Relaxed point defects in CdSbP (C2)

Each is one defect in a periodic cell, named by the atoms that it adds and removes. Nearby atoms may have rearranged, and its site needn't be the most stable one. Unless it was free, the lattice is the bulk crystal's, which may come from another functional.

Cd in place of one P atom (Cd17P15Sb16, charge +1), relaxed in r2SCAN+rVV10:
48
Lattice="0 11.4946 0 -0.227 0 -11.54 -9.3845 5.7473 5.8299" pbc="T T T"
Sb -0.78 7.57 -10.175
Cd -3.675 9.24 -8.617
Cd -1.412 3.012 -8.478
Sb -6.72 7.698 -6.954
Sb -1.85 7.663 -6.994
Sb -4.223 13.454 -7.011
P -3.036 4.207 -6.775
P -5.348 9.823 -6.698
P -0.639 9.879 -6.718
P -7.787 15.598 -6.657
Cd -6.932 11.753 -6.295
Cd -0.117 5.735 -5.789
Cd -2.496 11.508 -5.769
Cd -4.926 5.793 -5.697
Cd -9.575 5.806 -5.645
Cd -9.229 9.621 -5.123
P -1.978 4.132 -4.862
P -6.676 4.07 -4.751
P -4.323 9.877 -4.761
Sb -0.777 1.891 -4.489
Sb -3.109 7.65 -4.456
Sb -5.422 13.37 -4.421
Sb -7.7 7.517 -4.245
Cd -3.601 3.69 -2.869
Cd -1.265 9.334 -2.89
Cd -5.946 9.348 -2.796
Cd -8.325 15.053 -2.796
P -0.979 4.272 -1.462
Sb -1.787 1.826 -1.35
Sb -4.118 7.666 -1.193
Sb -6.48 13.401 -1.22
Sb -8.775 7.587 -1.113
P -5.276 4.124 -0.917
P -2.855 9.848 -0.891
P -7.654 9.852 -0.897
Cd -4.767 11.453 0.03
Cd -7.066 5.703 0.22
Cd -2.415 5.768 0.197
P -4.228 4.086 1.011
P -1.764 9.827 1.02
P -6.603 9.863 1.034
P -8.956 15.593 1.04
Sb -3.008 1.869 1.211
Sb -7.751 13.36 1.321
Sb -5.352 7.66 1.367
Cd -8.342 9.375 2.9
Cd -5.91 15.003 2.937
Sb -8.823 13.406 4.596

Cd in place of one P atom (Cd17P15Sb16, charge +3), relaxed in r2SCAN+rVV10:
48
Lattice="0 11.4946 0 -0.227 0 -11.54 -9.3845 5.7473 5.8299" pbc="T T T"
Sb -0.826 7.594 -10.182
Cd -3.691 9.24 -8.627
Cd -1.442 3.061 -8.496
Sb -6.728 7.657 -6.962
Sb -1.825 7.673 -7.046
Sb -4.215 13.437 -7.047
P -3.048 4.19 -6.749
P -5.409 9.79 -6.694
P -0.634 9.889 -6.732
P -7.787 15.602 -6.655
Cd -7.002 11.734 -6.27
Cd -0.147 5.741 -5.768
Cd -2.506 11.488 -5.812
Cd -9.571 5.803 -5.639
Cd -4.93 5.775 -5.636
Cd -9.048 9.562 -4.988
P -6.674 4.026 -4.763
P -1.99 4.119 -4.839
P -4.334 9.866 -4.797
Sb -3.117 7.651 -4.472
Sb -0.852 1.849 -4.395
Sb -5.437 13.332 -4.439
Sb -7.636 7.351 -4.115
Cd -3.638 3.62 -2.877
Cd -1.294 9.359 -2.917
Cd -5.92 9.317 -2.79
Cd -8.324 15.045 -2.803
Sb -1.64 1.982 -1.331
P -0.757 4.363 -1.323
Sb -4.101 7.669 -1.204
Sb -6.5 13.397 -1.238
Sb -8.786 7.607 -1.142
P -5.328 4.132 -0.948
P -7.671 9.852 -0.894
P -2.872 9.868 -0.919
Cd -4.763 11.467 -0.028
Cd -2.407 5.777 0.171
Cd -7.109 5.726 0.254
P -4.248 4.125 0.952
P -6.588 9.881 1.013
P -1.794 9.866 0.99
P -8.973 15.592 1.032
Sb -3.058 1.915 1.192
Sb -7.776 13.354 1.335
Sb -5.357 7.678 1.373
Cd -8.292 9.376 2.875
Cd -5.903 14.997 2.924
Sb -8.832 13.441 4.539

Cd in place of one P atom (Cd17P15Sb16, charge -1), relaxed in r2SCAN+rVV10:
48
Lattice="0 11.4946 0 -0.227 0 -11.54 -9.3845 5.7473 5.8299" pbc="T T T"
Cd -0.244 11.489 -11.485
Sb -0.775 7.582 -10.258
Cd -1.298 3.001 -8.587
Cd -3.686 9.232 -8.567
Sb -1.825 7.65 -6.978
Sb -4.195 13.463 -7.019
Sb -6.742 7.83 -6.856
P -2.951 4.199 -6.821
P -0.601 9.868 -6.718
P -5.338 9.96 -6.682
P -7.717 15.667 -6.668
Cd -4.902 5.857 -5.768
Cd -2.445 11.513 -5.771
Cd -7.035 11.66 -5.401
P -1.916 4.144 -4.886
Cd -9.049 9.947 -4.885
P -6.635 4.17 -4.753
P -4.261 9.891 -4.776
Sb -0.753 1.893 -4.443
Sb -3.101 7.647 -4.435
Sb -5.244 13.564 -4.407
Sb -7.89 7.443 -4.203
Cd -6.251 9.675 -3.073
Cd -3.427 3.862 -2.78
Cd -1.197 9.127 -2.774
Cd -8.325 14.984 -2.842
Sb -1.833 1.754 -1.328
P -0.944 4.143 -1.273
Sb -6.452 13.403 -1.26
Sb -4.257 7.684 -1.218
Sb -8.76 7.561 -1.062
P -5.247 4.124 -0.913
P -7.639 9.823 -0.852
P -2.939 9.832 -0.915
Cd -2.461 5.829 0.037
Cd -9.447 11.484 0.028
Cd -4.802 11.431 0.072
Cd -7.056 5.675 0.244
P -4.196 4.073 1.013
P -1.835 9.799 0.983
P -6.613 9.835 1.091
P -8.954 15.574 1.058
Sb -3.033 13.318 1.236
Sb -7.698 13.365 1.302
Sb -5.356 7.632 1.421
Cd -5.871 15.016 2.937
Cd -8.368 9.414 2.981
Sb -8.63 13.4 4.598

Cd in place of one P atom (Cd17P15Sb16, charge -3), relaxed in r2SCAN+rVV10:
48
Lattice="0 11.4946 0 -0.227 0 -11.54 -9.3845 5.7473 5.8299" pbc="T T T"
Sb -0.864 7.554 -10.277
Cd -3.684 9.208 -8.636
Cd -1.469 4.34 -8.494
Sb -1.824 7.638 -6.956
Sb -4.165 13.365 -7.008
Sb -6.637 7.692 -6.906
P -0.565 9.832 -6.715
P -5.314 9.878 -6.727
P -3.109 4.114 -6.564
P -7.714 15.64 -6.649
Cd -4.902 5.801 -5.731
Cd -2.407 11.47 -5.723
Cd -9.596 5.793 -5.551
Cd -7.174 11.513 -5.641
P -4.273 9.875 -4.793
P -6.648 4.077 -4.722
P -1.955 4.086 -4.704
Cd -9.071 9.807 -4.601
Sb -0.694 1.864 -4.461
Sb -3.106 7.64 -4.419
Sb -5.391 13.383 -4.447
Sb -7.688 7.349 -4.226
Cd -6.453 9.917 -3.234
Cd -8.341 14.849 -2.855
Cd -3.593 3.486 -2.779
Cd -1.204 9.199 -2.817
Sb -1.737 1.866 -1.272
Sb -4.238 7.701 -1.287
P -0.624 4.145 -1.153
Sb -8.928 7.669 -1.234
Sb -6.475 13.324 -1.204
P -5.297 4.071 -0.881
P -7.65 9.846 -0.865
P -2.922 9.858 -0.936
Cd -2.425 5.774 -0.258
Cd -7.149 5.789 -0.052
Cd -9.489 11.443 0.075
Cd -4.665 11.535 0.238
P -4.201 4.096 1.025
P -6.538 9.813 1.042
P -1.816 9.826 0.967
P -8.914 15.572 1.056
Sb -2.87 1.937 1.35
Sb -5.33 7.579 1.34
Sb -7.711 13.338 1.351
Cd -8.241 9.342 2.94
Cd -5.841 14.948 2.964
Sb -8.678 13.403 4.603

Cd in place of one P atom (Cd17P15Sb16, charge +2, atomic moments summing to 0.5 μB), relaxed in r2SCAN+rVV10:
48
Lattice="0 11.4946 0 -0.227 0 -11.54 -9.3845 5.7473 5.8299" pbc="T T T"
Sb -0.808 7.591 -10.185
Cd -3.692 9.24 -8.622
Cd -1.428 3.053 -8.48
Sb -6.725 7.665 -6.954
Sb -1.844 7.672 -7.018
Sb -4.221 13.442 -7.036
P -3.044 4.193 -6.748
P -5.387 9.799 -6.694
P -0.637 9.886 -6.727
P -7.786 15.605 -6.659
Cd -6.984 11.732 -6.296
Cd -0.137 5.739 -5.776
Cd -2.504 11.494 -5.792
Cd -4.923 5.779 -5.653
Cd -9.581 5.804 -5.648
Cd -9.107 9.54 -5.035
P -6.673 4.04 -4.76
P -1.985 4.123 -4.837
P -4.333 9.872 -4.778
Sb -3.111 7.654 -4.464
Sb -0.814 1.867 -4.439
Sb -5.444 13.333 -4.438
Sb -7.644 7.387 -4.159
Cd -3.636 3.617 -2.878
Cd -1.28 9.352 -2.905
Cd -5.941 9.342 -2.795
Cd -8.328 15.049 -2.803
P -0.819 4.331 -1.358
Sb -1.704 1.933 -1.339
Sb -4.11 7.678 -1.207
Sb -6.493 13.405 -1.227
Sb -8.787 7.601 -1.125
P -5.305 4.136 -0.937
P -7.667 9.856 -0.895
P -2.865 9.87 -0.91
Cd -4.758 11.471 -0.012
Cd -7.09 5.717 0.236
Cd -2.414 5.779 0.169
P -4.239 4.113 0.977
P -6.589 9.88 1.018
P -1.786 9.854 1.003
P -8.964 15.594 1.034
Sb -3.027 1.901 1.205
Sb -7.764 13.361 1.327
Sb -5.356 7.673 1.36
Cd -8.308 9.376 2.878
Cd -5.907 15.007 2.927
Sb -8.83 13.431 4.565

Cd in place of one P atom (Cd17P15Sb16, charge -2, atomic moments summing to 0.5 μB), relaxed in r2SCAN+rVV10:
48
Lattice="0 11.4946 0 -0.227 0 -11.54 -9.3845 5.7473 5.8299" pbc="T T T"
Sb -0.823 7.538 -10.262
Cd -3.674 9.211 -8.613
Cd -1.372 3.562 -8.524
Sb -1.837 7.634 -6.958
Sb -4.182 13.434 -6.994
Sb -6.674 7.743 -6.905
P -0.592 9.841 -6.72
P -5.307 9.902 -6.718
P -7.721 15.657 -6.653
P -3.046 4.181 -6.642
Cd -2.431 11.493 -5.76
Cd -4.925 5.841 -5.668
Cd -7.086 11.599 -5.677
Cd -9.6 5.78 -5.541
P -1.928 4.116 -4.758
P -4.28 9.904 -4.779
P -6.653 4.104 -4.729
Cd -9.02 9.918 -4.711
Sb -0.719 1.87 -4.455
Sb -3.112 7.669 -4.412
Sb -5.337 13.446 -4.42
Sb -7.712 7.389 -4.218
Cd -6.466 9.979 -3.239
Cd -3.52 3.603 -2.774
Cd -1.2 9.21 -2.808
Cd -8.346 14.889 -2.845
Sb -1.753 1.831 -1.268
Sb -4.248 7.704 -1.263
P -0.73 4.153 -1.179
Sb -8.855 7.61 -1.167
Sb -6.469 13.355 -1.221
P -5.275 4.088 -0.904
P -7.647 9.829 -0.865
P -2.917 9.845 -0.92
Cd -2.46 5.795 -0.162
Cd -9.474 11.453 0.029
Cd -7.104 5.734 0.088
Cd -4.726 11.479 0.174
P -4.207 4.083 1.014
P -1.811 9.793 0.978
P -8.929 15.569 1.046
P -6.573 9.822 1.059
Sb -2.952 1.884 1.312
Sb -7.71 13.343 1.336
Sb -5.34 7.604 1.368
Cd -8.301 9.371 2.949
Cd -5.861 14.975 2.953
Sb -8.674 13.417 4.6

Sb in place of one Cd atom (Cd15P16Sb17, charge +1), loosely relaxed in r2SCAN+rVV10:
48
Lattice="0 11.4946 0 -0.227 0 -11.54 -9.3845 5.7473 5.8299" pbc="T T T"
Sb -0.82 7.584 -10.269
Cd -3.714 9.269 -8.668
Sb -1.318 3.88 -8.577
Sb -6.571 7.598 -7.08
Sb -1.908 7.601 -7.044
Sb -4.31 13.358 -6.949
P -5.365 9.825 -6.772
P -0.675 9.818 -6.762
P -7.787 15.581 -6.661
P -3.201 4.091 -6.584
Cd -0.127 5.752 -5.81
Cd -7.167 11.486 -5.82
Cd -2.496 11.473 -5.802
Cd -9.606 17.214 -5.676
Cd -4.976 5.746 -5.583
P -8.944 9.815 -4.894
P -1.99 4.128 -4.758
P -4.315 9.83 -4.839
P -6.744 4.049 -4.724
Sb -0.783 1.906 -4.56
Sb -7.796 7.602 -4.534
Sb -3.115 7.611 -4.487
Sb -5.513 13.325 -4.385
Cd -1.243 9.229 -2.884
Cd -5.985 9.257 -2.92
Cd -3.596 3.478 -2.812
Cd -8.394 14.997 -2.82
Sb -4.127 7.657 -1.28
Sb -8.946 7.766 -1.286
Sb -1.716 1.917 -1.191
Sb -6.466 13.424 -1.182
P -0.505 4.134 -1.033
P -7.62 9.939 -0.966
P -5.262 4.147 -0.911
P -2.876 9.853 -0.949
Cd -4.721 11.48 -0.09
Cd -2.368 5.758 -0.002
Cd -7.142 5.701 0.172
P -4.229 4.182 1.031
P -1.816 9.811 0.98
P -6.593 9.883 0.979
P -8.999 15.572 0.993
Sb -5.389 7.656 1.243
Sb -7.738 13.368 1.341
Sb -2.896 2.02 1.386
Cd -8.261 9.214 2.878
Cd -5.879 14.999 2.97
Sb -8.762 13.368 4.54

Sb in place of one Cd atom (Cd15P16Sb17, charge +3), loosely relaxed in r2SCAN+rVV10:
48
Lattice="0 11.4946 0 -0.227 0 -11.54 -9.3845 5.7473 5.8299" pbc="T T T"
Sb -0.803 7.619 -10.262
Cd -1.358 3.472 -8.597
Cd -3.772 9.147 -8.553
Sb -6.633 7.587 -7.062
Sb -1.856 7.672 -7.006
Sb -4.273 13.443 -7.009
P -3.037 4.146 -6.724
P -5.509 9.863 -6.728
P -0.678 9.901 -6.741
P -7.766 15.534 -6.651
Sb -9.584 5.731 -5.704
Cd -4.872 5.755 -5.745
Cd -7.303 11.492 -5.684
Cd -2.551 11.491 -5.729
P -1.94 4.12 -4.812
P -4.403 9.857 -4.822
P -6.726 4.123 -4.705
P -9.109 9.773 -4.742
Sb -0.766 1.87 -4.514
Sb -3.145 7.663 -4.484
Sb -5.518 13.387 -4.456
Sb -7.771 7.627 -4.439
Cd -3.713 3.818 -3
Cd -1.239 9.284 -2.945
Cd -8.378 14.98 -2.766
Cd -5.859 9.542 -2.714
Sb -1.803 1.863 -1.27
Sb -4.062 7.641 -1.268
Sb -6.456 13.381 -1.253
Sb -8.861 7.627 -1.219
P -0.486 4.014 -0.988
P -2.901 9.897 -1.008
P -5.225 4.087 -0.943
P -7.672 9.853 -0.923
Cd -2.317 5.71 0.02
Cd -7.087 5.73 0.05
Cd -9.49 11.504 0.078
Cd -4.766 11.481 0.108
P -1.825 9.826 0.928
P -4.121 4.062 0.965
P -6.574 9.815 0.986
P -8.951 15.635 0.988
Sb -2.963 1.815 1.347
Sb -5.317 7.616 1.274
Sb -7.735 13.416 1.288
Cd -5.835 14.954 2.847
Cd -8.237 9.231 2.88
Sb -8.83 13.366 4.523

Sb in place of one Cd atom (Cd15P16Sb17, charge -1), loosely relaxed in r2SCAN+rVV10:
48
Lattice="0 11.4946 0 -0.227 0 -11.54 -9.3845 5.7473 5.8299" pbc="T T T"
Sb -0.843 7.684 -10.385
Cd -3.799 9.324 -8.765
Sb -1.495 4.933 -8.371
Sb -2.148 7.691 -7.118
Sb -6.599 7.652 -6.998
Sb -4.169 13.404 -7.036
P -0.668 9.785 -6.779
P -5.385 9.871 -6.747
P -7.774 15.588 -6.722
P -3.159 4.159 -6.503
Cd -9.586 5.771 -5.721
Cd -7.201 11.459 -5.694
Cd -2.446 11.478 -5.73
Cd -5.019 5.749 -5.578
P -6.761 4.037 -4.769
P -4.299 9.821 -4.82
P -9.022 9.872 -4.75
P -1.961 4.139 -4.668
Sb -0.715 1.912 -4.505
Sb -3.121 7.565 -4.48
Sb -5.447 13.357 -4.482
Sb -7.851 7.651 -4.432
Cd -5.891 9.177 -2.854
Cd -1.236 9.195 -2.898
Cd -3.622 3.508 -2.786
Cd -8.396 14.867 -2.839
Sb -8.939 7.698 -1.267
Sb -6.503 13.265 -1.286
Sb -1.727 1.916 -1.238
Sb -4.059 7.573 -1.236
P -5.385 4.033 -0.964
P -0.464 4.121 -0.974
P -2.923 9.845 -1.013
P -7.474 9.753 -0.9
Cd -7.222 5.764 -0.136
Cd -9.418 11.375 -0.106
Cd -2.36 5.65 0.081
Cd -4.687 11.516 0.203
P -4.291 4.046 0.943
P -1.826 9.893 0.897
P -6.464 9.717 1.021
P -8.991 15.522 0.97
Sb -2.914 1.934 1.332
Sb -5.307 7.461 1.32
Sb -7.782 13.301 1.256
Cd -8.209 9.256 2.91
Cd -5.884 14.966 2.908
Sb -8.71 13.349 4.487

Sb in place of one Cd atom (Cd15P16Sb17, charge -3), relaxed in r2SCAN+rVV10:
48
Lattice="0 11.4946 0 -0.227 0 -11.54 -9.3845 5.7473 5.8299" pbc="T T T"
Sb -0.809 7.813 -10.204
Cd -3.77 9.3 -8.698
Sb -1.421 4.252 -8.569
Sb -1.916 7.826 -7.105
Sb -6.589 7.661 -7.035
Sb -4.272 13.408 -7.012
P -5.393 9.889 -6.726
P -0.668 9.997 -6.689
P -7.776 15.605 -6.719
P -3.217 4.168 -6.611
Cd -0.126 5.643 -6.38
Cd -7.201 11.503 -5.753
Cd -2.54 11.547 -5.682
Cd -4.952 5.795 -5.633
P -6.734 4.12 -4.776
P -2.003 4.175 -4.784
P -8.923 9.86 -4.787
P -4.342 9.852 -4.785
Sb -0.744 1.965 -4.563
Sb -7.802 7.622 -4.451
Sb -3.072 7.643 -4.549
Sb -5.516 13.389 -4.451
Cd -1.231 9.242 -2.885
Cd -3.595 3.493 -2.846
Cd -5.811 9.052 -2.775
Cd -8.347 15.147 -2.754
Sb -8.915 7.616 -1.312
Sb -6.6 13.254 -1.293
Sb -1.729 1.973 -1.217
Sb -3.927 7.464 -1.201
P -5.355 3.959 -0.974
P -2.934 9.813 -0.993
P -0.475 4.184 -0.94
P -7.474 9.703 -0.922
Cd -7.112 5.746 -0.191
Cd -4.758 11.495 0.148
Cd -2.303 5.638 0.622
P -1.842 9.975 0.928
P -4.349 3.965 0.951
P -6.5 9.68 1.015
P -8.938 15.569 1.033
Sb -2.963 1.851 1.334
Sb -5.265 7.478 1.328
Sb -7.906 13.224 1.251
Cd -6.01 14.848 2.841
Cd -8.268 9.259 2.911
Sb -8.788 13.391 4.599
Cd -9.36 5.802 5.79

Sb in place of one Cd atom (Cd15P16Sb17, charge +2, atomic moments summing to 0.5 μB), relaxed in r2SCAN+rVV10:
48
Lattice="0 11.4946 0 -0.227 0 -11.54 -9.3845 5.7473 5.8299" pbc="T T T"
Sb -0.81 7.665 -10.256
Cd -1.358 3.48 -8.616
Cd -3.793 9.184 -8.558
Sb -6.631 7.58 -7.046
Sb -1.862 7.662 -7.015
Sb -4.242 13.394 -7.007
P -3.026 4.115 -6.726
P -5.5 9.844 -6.703
P -0.664 9.882 -6.73
P -7.639 15.536 -6.689
Cd -4.844 5.747 -5.744
Cd -7.294 11.489 -5.674
Cd -2.525 11.474 -5.74
P -1.938 4.109 -4.811
P -4.389 9.843 -4.801
P -6.67 4.104 -4.721
P -9.106 9.782 -4.746
Sb -0.752 1.868 -4.504
Sb -7.839 7.58 -4.465
Sb -3.126 7.65 -4.48
Sb -5.479 13.355 -4.456
Cd -3.701 3.744 -2.974
Cd -1.241 9.283 -2.891
Cd -8.363 15.007 -2.793
Cd -5.901 9.46 -2.746
Sb -1.838 1.97 -1.294
Sb -4.083 7.637 -1.257
Sb -8.871 7.62 -1.22
Sb -6.479 13.404 -1.241
P -5.258 4.116 -0.951
P -0.481 4.094 -0.99
P -2.929 9.893 -0.967
P -7.677 9.849 -0.927
Sb -0.015 11.441 -0.129
Cd -2.314 5.748 0.031
Cd -7.113 5.728 0.071
Cd -9.493 11.508 0.079
Cd -4.784 11.5 0.096
P -4.14 4.09 0.953
P -6.584 9.821 0.984
P -1.895 9.847 0.991
P -8.962 15.616 1.013
Sb -2.967 1.851 1.304
Sb -5.342 7.613 1.281
Sb -7.734 13.402 1.306
Cd -5.789 14.952 2.848
Cd -8.237 9.228 2.892
Sb -8.782 13.405 4.548

Sb in place of one Cd atom (Cd15P16Sb17, charge -2, atomic moments summing to 0.5 μB), relaxed in r2SCAN+rVV10:
48
Lattice="0 11.4946 0 -0.227 0 -11.54 -9.3845 5.7473 5.8299" pbc="T T T"
Sb -0.822 7.76 -10.279
Cd -3.739 9.253 -8.706
Sb -1.409 4.398 -8.573
Sb -1.937 7.738 -7.073
Sb -6.594 7.654 -7.023
Sb -4.248 13.4 -7.014
P -5.369 9.871 -6.742
P -0.667 9.918 -6.717
P -7.784 15.593 -6.708
P -3.207 4.159 -6.599
Cd -7.179 11.494 -5.764
Cd -2.505 11.523 -5.7
Cd -4.982 5.768 -5.613
P -6.753 4.082 -4.759
P -1.996 4.169 -4.767
P -4.323 9.839 -4.8
P -8.93 9.867 -4.793
Sb -0.742 1.954 -4.543
Sb -7.815 7.631 -4.455
Sb -3.094 7.613 -4.524
Sb -5.494 13.374 -4.452
Cd -1.24 9.229 -2.889
Cd -3.603 3.514 -2.826
Cd -5.839 9.085 -2.803
Cd -8.385 15.04 -2.788
Sb -8.926 7.659 -1.288
Sb -6.565 13.281 -1.283
Sb -1.732 1.973 -1.216
Sb -3.967 7.519 -1.204
P -5.375 4.015 -0.976
P -0.471 4.178 -0.955
P -2.924 9.837 -0.991
P -7.48 9.733 -0.919
Cd -9.479 11.384 -0.378
Cd -7.167 5.764 -0.131
Cd -4.731 11.506 0.145
Cd -2.342 5.637 0.475
P -4.359 4.007 0.948
P -1.827 9.947 0.926
P -6.497 9.72 1.013
P -8.958 15.556 1.02
Sb -2.968 1.896 1.331
Sb -5.291 7.498 1.319
Sb -7.86 13.257 1.257
Cd -8.25 9.26 2.91
Cd -5.975 14.884 2.877
Sb -8.766 13.372 4.554
Cd -9.363 5.795 5.792

Sb in place of one P atom (Cd16P15Sb17, charge -4), relaxed in r2SCAN+rVV10:
48
Lattice="0 11.4946 0 -0.227 0 -11.54 -9.3845 5.7473 5.8299" pbc="T T T"
Sb -0.82 7.622 -10.366
Cd -3.566 9.222 -8.662
Cd -1.387 3.524 -8.486
Sb -1.757 7.511 -7.005
Sb -4.213 13.284 -6.979
Sb -6.564 7.676 -6.946
P -0.618 9.787 -6.765
P -5.099 9.757 -6.68
Cd -7.117 11.478 -6.66
P -3.06 4.019 -6.601
P -7.687 15.803 -6.64
Cd -4.819 5.793 -5.734
Cd -2.423 11.425 -5.579
Cd -9.546 5.904 -5.519
P -1.976 4.022 -4.681
P -6.624 4.149 -4.725
P -4.173 9.701 -4.714
Sb -9.008 10.164 -4.638
Sb -5.665 13.224 -4.487
Sb -0.673 1.84 -4.384
Sb -2.915 7.465 -4.398
Sb -7.664 7.668 -4.32
Cd -6.191 10.532 -3.028
Cd -3.753 3.249 -2.881
Cd -1.314 9.396 -2.851
Cd -8.339 14.912 -2.865
Sb -4.331 7.807 -1.279
Sb -1.862 1.799 -1.229
P -0.865 4.123 -1.075
Sb -8.852 7.631 -1.143
Sb -6.485 13.366 -1.149
P -5.276 4.131 -0.877
P -3.014 9.974 -0.935
P -7.614 9.811 -0.798
Cd -2.552 5.903 -0.241
Cd -7.121 5.728 0.093
Cd -9.462 11.374 0.155
Cd -4.83 11.454 0.338
P -1.804 9.878 0.924
P -4.207 4.148 1.044
P -8.976 15.585 1.009
P -6.623 9.74 1.144
Sb -3.017 1.897 1.374
Sb -5.308 7.558 1.367
Sb -7.751 13.378 1.408
Cd -5.838 14.993 2.99
Cd -8.249 9.601 3.159
Sb -8.769 13.641 4.486

Sb in place of one P atom (Cd16P15Sb17, charge -3, atomic moments summing to 0.5 μB), relaxed in r2SCAN+rVV10:
48
Lattice="0 11.4946 0 -0.227 0 -11.54 -9.3845 5.7473 5.8299" pbc="T T T"
Sb -0.861 7.607 -10.304
Cd -3.607 9.264 -8.694
Cd -1.438 3.471 -8.498
Sb -1.816 7.563 -6.994
Sb -6.56 7.684 -6.959
Sb -4.214 13.318 -6.926
P -5.108 9.777 -6.692
P -0.629 9.809 -6.743
P -3.065 4.062 -6.586
Cd -7.097 11.462 -6.55
P -7.716 15.706 -6.62
Cd -0.12 5.675 -5.726
Cd -4.875 5.772 -5.711
Cd -9.532 5.866 -5.551
Cd -2.366 11.501 -5.619
P -4.127 9.762 -4.758
P -6.653 4.062 -4.699
P -1.968 4.064 -4.678
Sb -9.04 10.154 -4.616
Sb -0.629 1.901 -4.384
Sb -2.975 7.503 -4.388
Sb -5.602 13.206 -4.43
Sb -7.678 7.659 -4.342
Cd -6.034 10.087 -2.979
Cd -3.709 3.291 -2.85
Cd -1.26 9.343 -2.862
Cd -8.383 14.907 -2.847
Sb -4.272 7.788 -1.285
Sb -1.793 1.868 -1.196
Sb -8.866 7.652 -1.165
P -0.833 4.2 -1.05
Sb -6.529 13.378 -1.144
P -2.939 9.943 -0.956
P -5.302 4.107 -0.881
P -7.665 9.872 -0.898
Cd -2.594 5.851 -0.124
Cd -7.124 5.747 0.095
Cd -4.783 11.473 0.131
P -1.789 9.878 0.933
P -6.62 9.851 1.031
P -8.96 15.584 1.021
P -4.255 4.114 1.052
Sb -5.36 7.653 1.321
Sb -3.038 1.884 1.359
Sb -7.764 13.363 1.412
Cd -5.866 14.958 3.007
Cd -8.187 9.711 3.136
Sb -8.793 13.547 4.549

P in place of one Cd atom (Cd15P17Sb16, charge +1), loosely relaxed in r2SCAN+rVV10:
48
Lattice="0 11.4946 0 -0.227 0 -11.54 -9.3845 5.7473 5.8299" pbc="T T T"
Sb -0.827 7.644 -10.246
Cd -3.741 9.318 -8.665
P -1.573 3.716 -8.325
Sb -6.594 7.616 -7.066
Sb -1.911 7.648 -7.078
Sb -4.375 13.217 -6.969
P -5.387 9.836 -6.752
P -0.65 9.844 -6.764
P -3.141 3.915 -6.662
P -7.765 15.597 -6.669
Cd -0.167 5.743 -5.97
Cd -4.901 5.741 -5.698
Cd -7.219 11.434 -5.677
Cd -2.503 11.439 -5.746
Cd -9.592 17.225 -5.677
P -1.984 4.086 -4.812
P -4.322 9.801 -4.825
P -9.015 9.85 -4.751
P -6.685 4.082 -4.75
Sb -0.76 1.87 -4.566
Sb -7.82 7.624 -4.512
Sb -3.09 7.594 -4.516
Sb -5.502 13.337 -4.384
Cd -5.991 9.183 -2.918
Cd -1.233 9.192 -2.858
Cd -3.567 3.427 -2.81
Cd -8.356 15.038 -2.84
Sb -9.184 7.828 -1.412
Sb -4.113 7.644 -1.279
Sb -6.463 13.477 -1.163
Sb -1.693 1.983 -1.105
P -0.449 4.178 -0.962
P -7.697 9.909 -1.047
P -2.877 9.856 -0.952
P -5.21 4.171 -0.88
Cd -4.806 11.407 -0.276
Cd -2.323 5.781 0.029
Cd -7.088 5.629 0.388
P -6.693 9.862 0.9
P -1.833 9.865 0.986
P -9.011 15.546 1.008
P -4.205 4.243 1.081
Sb -5.395 7.7 1.228
Sb -7.77 13.325 1.333
Sb -2.828 2.132 1.527
Cd -8.274 9.235 2.892
Cd -5.899 14.946 2.949
Sb -8.743 13.384 4.575

P in place of one Cd atom (Cd15P17Sb16, charge +3), loosely relaxed in r2SCAN+rVV10:
48
Lattice="0 11.4946 0 -0.227 0 -11.54 -9.3845 5.7473 5.8299" pbc="T T T"
Sb -0.816 7.72 -10.252
Cd -1.359 3.437 -8.596
Cd -3.844 8.985 -8.452
Sb -6.662 7.531 -7.083
Sb -1.827 7.684 -6.976
Sb -4.337 13.461 -7.019
P -3.035 4.129 -6.735
P -5.596 9.839 -6.697
P -0.695 9.932 -6.742
P -7.913 15.714 -6.614
Cd -4.838 5.767 -5.754
Cd -2.624 11.49 -5.744
Cd -7.394 11.482 -5.636
P -1.932 4.086 -4.827
P -9.135 9.655 -4.763
P -4.453 9.85 -4.814
P -6.765 4.204 -4.707
Sb -0.787 1.82 -4.533
Sb -7.916 7.401 -4.52
Sb -3.143 7.684 -4.465
Sb -5.603 13.443 -4.484
Cd -3.709 3.813 -3.027
Cd -1.241 9.369 -2.952
Cd -8.371 15.027 -2.75
Cd -5.839 9.587 -2.672
Sb -6.458 13.38 -1.259
Sb -1.679 1.617 -1.209
Sb -8.858 7.582 -1.231
Sb -3.974 7.715 -1.227
P -0.531 3.898 -1.002
P -2.854 9.993 -0.985
P -5.172 4.058 -0.946
P -7.691 9.825 -0.928
Cd -7.039 5.706 -0.013
Cd -2.27 5.705 0.016
Cd -9.484 11.477 0.1
Cd -4.818 11.47 0.182
P -1.62 10.05 0.881
P -4.066 4.033 0.957
P -6.608 9.78 0.99
P -8.944 15.671 0.975
Sb -5.312 7.602 1.259
Sb -7.756 13.437 1.276
Sb -2.955 13.241 1.374
Cd -5.849 14.955 2.812
Cd -8.271 9.182 2.876
Sb -8.835 13.463 4.534
P -9.343 17.133 5.803
